Relaxed structures from a DFT study of a 5-layer stack of WS2 in AbA BcB AbA CaC AcA stacking; sites lettered from the bottom, anions in capitals

They can include metastable forms, forms that only their symmetry keeps from distorting, and reference structures, such as a clean host or a free molecule. Many lattices were held, and may come from another functional.

A free-standing sheet (10 S and 5 W atoms), relaxed in r2SCAN+rVV10:
15
Lattice="2.7482 -1.5867 0 2.7482 1.5867 0 0 0 43" pbc="T T F"
S 0 0 7.428
W 1.832 0 8.993
S 0 0 10.558
S 1.832 0 13.686
W 3.664 0 15.251
S 1.832 0 16.815
S 0 0 19.933
W 1.832 0 21.498
S 0 0 23.063
S 3.664 0 26.181
W 0 0 27.746
S 3.664 0 29.311
S 0 0 32.447
W 3.664 0 34.013
S 0 0 35.577

A free-standing sheet (10 S and 5 W atoms), relaxed in rev-vdW-DF2:
15
Lattice="2.7455 -1.5851 0 2.7455 1.5851 0 0 0 43" pbc="T T F"
S 0 0 7.502
W 1.83 0 9.08
S 0 0 10.66
S 1.83 0 13.711
W 3.661 0 15.29
S 1.83 0 16.869
S 0 0 19.919
W 1.83 0 21.499
S 0 0 23.078
S 3.661 0 26.128
W 0 0 27.707
S 3.661 0 29.287
S 0 0 32.344
W 3.661 0 33.924
S 0 0 35.502

A free-standing sheet (10 S and 5 W atoms), relaxed in optB86b-vdW:
15
Lattice="2.7439 -1.5842 0 2.7439 1.5842 0 0 0 43" pbc="T T F"
S 0 0 7.466
W 1.829 0 9.045
S 0 0 10.625
S 1.829 0 13.692
W 3.659 0 15.272
S 1.829 0 16.852
S 0 0 19.917
W 1.829 0 21.498
S 0 0 23.077
S 3.659 0 26.144
W 0 0 27.724
S 3.659 0 29.304
S 0 0 32.381
W 3.659 0 33.962
S 0 0 35.54

A free-standing sheet (10 S and 5 W atoms), relaxed in LDA:
15
Lattice="2.7114 -1.5654 0 2.7114 1.5654 0 0 0 43" pbc="T T F"
S 0 0 7.791
W 1.808 0 9.356
S 0 0 10.922
S 1.808 0 13.858
W 3.615 0 15.424
S 1.808 0 16.99
S 0 0 19.93
W 1.808 0 21.497
S 0 0 23.062
S 3.615 0 26.004
W 0 0 27.57
S 3.615 0 29.137
S 0 0 32.086
W 3.615 0 33.653
S 0 0 35.218
